Relaxed surfaces of Ga12O17 (P-1)

Miller indices refer to the conventional cell with roughly a = 6.4 Å, b = 17.9 Å, c = 5.8 Å, alpha = 90.0°, beta = 103.1°, gamma = 76.4°. A slab's termination, or an adsorbate's site, needn't be the most stable one. Unless it was free, the lattice is the bulk crystal's, which may come from another functional.

A (100) slab (48 Ga and 68 O atoms), relaxed in r2SCAN with the first 35 atoms held:
116
Lattice="5.7906 0 0 0.0169 17.9005 0 0 0 24.2528" pbc="T T F"
O 1.671 14.96 5.73
O 1.657 2.959 5.841
O 1.669 8.964 5.847
O 1.668 11.967 5.793
O 4.171 11.968 5.812
O 4.165 14.962 5.753
Ga 2.916 16.423 5.783
O 1.669 17.878 5.769
O 4.167 17.879 5.788
O 4.162 2.955 5.867
O 1.667 5.958 5.867
O 4.171 5.957 5.885
O 4.174 8.966 5.868
Ga 2.915 13.456 6.047
Ga 2.901 1.472 6.104
Ga 2.912 4.457 6.141
Ga 2.918 7.463 6.137
Ga 2.918 10.468 6.107
Ga 0.021 2.892 6.723
Ga 0.028 5.944 6.749
Ga 0.031 8.984 6.732
Ga 0.029 12.029 6.667
Ga 0.029 15.187 6.685
Ga 0.026 17.65 6.728
O 0.027 1.34 7.742
O 0.042 13.584 7.679
O 0.04 4.416 7.8
O 0.043 7.47 7.805
O 0.044 10.522 7.767
O 2.895 13.574 7.939
O 2.865 1.365 7.997
O 2.894 4.419 8.038
O 2.899 7.472 8.034
O 2.894 10.521 8.003
Ga 2.931 15.225 8.765
Ga 2.886 17.649 8.894
Ga 2.927 2.876 9.041
Ga 2.932 9.007 9.037
Ga 2.918 12.07 8.999
Ga 2.93 5.946 9.051
Ga 5.742 13.488 9.618
Ga 5.762 1.432 9.702
Ga 5.753 4.442 9.747
Ga 5.752 7.479 9.75
Ga 5.762 10.51 9.723
O 4.524 14.986 9.75
O 4.543 12.019 9.826
O 1.32 14.986 9.834
O 4.5 17.871 9.821
O 4.548 2.92 9.875
O 4.546 5.958 9.896
O 4.549 9.003 9.883
O 1.318 12.043 9.924
O 1.301 17.822 9.944
O 1.319 2.911 9.962
O 1.317 5.957 9.963
O 1.322 9.009 9.956
Ga 5.685 16.439 10.011
Ga 1.602 14.908 11.738
O 0.162 1.405 11.825
O 0.158 4.438 11.795
O 0.163 7.49 11.787
O 0.161 10.536 11.788
O 0.196 13.525 11.807
O 2.728 1.429 11.923
O 2.721 4.445 11.868
O 2.724 7.489 11.855
O 2.722 10.527 11.876
O 2.787 13.477 11.93
O 0.177 16.362 11.914
Ga 1.508 2.938 12.026
Ga 1.518 5.968 12
Ga 1.517 9.005 12.002
Ga 1.509 12.015 12.047
O 2.763 16.362 11.998
Ga 1.546 17.86 12.129
Ga 4.338 4.44 12.712
Ga 4.341 7.5 12.699
Ga 4.343 10.57 12.709
Ga 4.352 1.378 12.75
Ga 4.402 13.698 12.857
Ga 4.356 16.123 12.981
O 4.377 2.926 13.747
O 4.372 5.974 13.717
O 4.376 9.027 13.713
O 4.405 12.081 13.754
O 4.392 17.773 13.809
O 1.437 5.976 13.945
O 1.436 2.925 13.982
O 1.439 9.031 13.95
O 1.452 12.107 14.008
O 1.456 17.764 14.068
Ga 1.449 4.462 15.018
Ga 1.451 7.503 15.001
Ga 1.459 10.554 15.027
Ga 1.47 13.696 15.023
Ga 1.452 1.418 15.082
Ga 1.469 16.16 15.058
Ga 4.353 2.979 15.643
Ga 4.352 5.984 15.613
Ga 4.358 8.99 15.609
Ga 4.369 11.974 15.647
Ga 4.373 17.89 15.7
O 3.1 1.477 15.937
O 3.096 4.481 15.883
O 5.602 4.482 15.903
O 3.099 7.49 15.865
O 5.604 7.488 15.884
O 3.107 10.491 15.883
O 5.614 10.487 15.909
O 5.603 1.478 15.956
O 3.12 13.467 15.963
O 5.618 13.467 15.983
Ga 4.372 14.923 15.968
O 3.123 16.383 15.992
O 5.617 16.385 16.014
